Relaxed structures from a DFT study of PO adsorbed on Al/Rh-terminated RhAl(110)

They can include metastable forms and reference structures, such as a clean host or a free molecule. Learned potentials proposed many of the starting structures, and made any amorphous part.

A slab (Al32OPRh32), relaxed in rev-vdW-DF2 with the first 32 atoms held:
66
Lattice="10.3569 0 0 -3.4523 9.7646 0 0 0 22.5" pbc="T T F"
Rh 0.863 1.221 6
Al 3.452 1.221 6
Rh 6.042 1.221 6
Al 8.631 1.221 6
Al 0 3.662 6
Rh 2.589 3.662 6
Al 5.178 3.662 6
Rh 7.768 3.662 6
Rh -0.863 6.103 6
Al 1.726 6.103 6
Rh 4.315 6.103 6
Al 6.905 6.103 6
Al -1.726 8.544 6
Rh 0.863 8.544 6
Al 3.452 8.544 6
Rh 6.042 8.544 6
Al 0 0 8.114
Rh 2.589 0 8.114
Al 5.178 0 8.114
Rh 7.768 0 8.114
Rh -0.863 2.441 8.114
Al 1.726 2.441 8.114
Rh 4.315 2.441 8.114
Al 6.905 2.441 8.114
Al -1.726 4.882 8.114
Rh 0.863 4.882 8.114
Al 3.452 4.882 8.114
Rh 6.042 4.882 8.114
Rh -2.589 7.324 8.114
Al 0 7.324 8.114
Rh 2.589 7.324 8.114
Al 5.179 7.324 8.114
Rh 0.875 1.212 10.175
Rh 6.036 1.223 10.183
Al 8.627 1.22 10.226
Al 5.176 3.649 10.231
Al 0.004 3.659 10.246
Rh 2.602 3.653 10.175
Rh 7.757 3.682 10.232
Rh -0.886 6.106 10.233
Al 1.726 6.107 10.225
Rh 4.322 6.092 10.183
Rh 0.859 8.548 10.183
Rh 6.054 8.541 10.183
Al -1.715 8.551 10.231
Al 3.443 8.55 10.236
Al 3.454 1.219 10.253
Al 6.906 6.102 10.271
Rh 7.756 0.02 12.237
Rh -0.843 2.384 12.22
Rh 0.925 4.882 12.22
Rh 2.567 7.328 12.237
Rh 4.333 2.466 12.254
Rh -0.88 9.74 12.254
Al 1.738 2.433 12.413
Al 6.908 2.454 12.447
Rh 6.022 4.944 12.354
Al -0.01 7.316 12.447
Rh 7.703 7.322 12.354
Al 5.086 7.389 12.359
Al 5.171 0.005 12.451
Al 3.462 4.893 12.47
Al 6.897 9.753 12.47
Al -1.521 4.739 12.695
P 7.106 5.96 14.112
O 8.384 5.059 14.465

A slab (Al32OPRh32), relaxed in rev-vdW-DF2 with the first 32 atoms held:
66
Lattice="10.3569 0 0 -3.4523 9.7646 0 0 0 22.5" pbc="T T F"
Rh 0.863 1.221 6
Al 3.452 1.221 6
Rh 6.042 1.221 6
Al 8.631 1.221 6
Al 0 3.662 6
Rh 2.589 3.662 6
Al 5.178 3.662 6
Rh 7.768 3.662 6
Rh -0.863 6.103 6
Al 1.726 6.103 6
Rh 4.315 6.103 6
Al 6.905 6.103 6
Al -1.726 8.544 6
Rh 0.863 8.544 6
Al 3.452 8.544 6
Rh 6.042 8.544 6
Al 0 0 8.114
Rh 2.589 0 8.114
Al 5.178 0 8.114
Rh 7.768 0 8.114
Rh -0.863 2.441 8.114
Al 1.726 2.441 8.114
Rh 4.315 2.441 8.114
Al 6.905 2.441 8.114
Al -1.726 4.882 8.114
Rh 0.863 4.882 8.114
Al 3.452 4.882 8.114
Rh 6.042 4.882 8.114
Rh -2.589 7.324 8.114
Al 0 7.324 8.114
Rh 2.589 7.324 8.114
Al 5.179 7.324 8.114
Rh 0.871 1.217 10.185
Al 3.438 1.2 10.242
Rh 6.015 1.235 10.207
Al 8.64 1.214 10.24
Rh 2.612 3.641 10.207
Al 0 3.662 10.237
Al 5.178 3.662 10.244
Rh 7.745 3.682 10.207
Rh -0.871 6.107 10.185
Al 1.717 6.109 10.24
Rh 4.342 6.089 10.207
Al 6.919 6.124 10.242
Al 3.452 8.544 10.237
Rh 6.048 8.538 10.185
Rh 0.857 8.55 10.185
Al -1.726 8.544 10.258
Rh -0.833 2.442 12.239
Rh 0.833 4.882 12.239
Rh 2.58 7.352 12.239
Rh 4.325 9.736 12.239
Rh 2.6 0.016 12.266
Rh 7.757 7.308 12.266
Al -0.001 0.001 12.44
Al 7.018 2.361 12.372
Rh 4.353 2.494 12.368
Rh 6.005 4.83 12.368
Al 3.339 4.962 12.371
Al 0.001 7.323 12.44
Al 5.183 0.009 12.481
Al 1.733 2.449 12.48
Al 8.624 4.875 12.481
Al 5.174 7.314 12.48
P 5.176 3.664 14.074
O 5.166 3.671 15.556
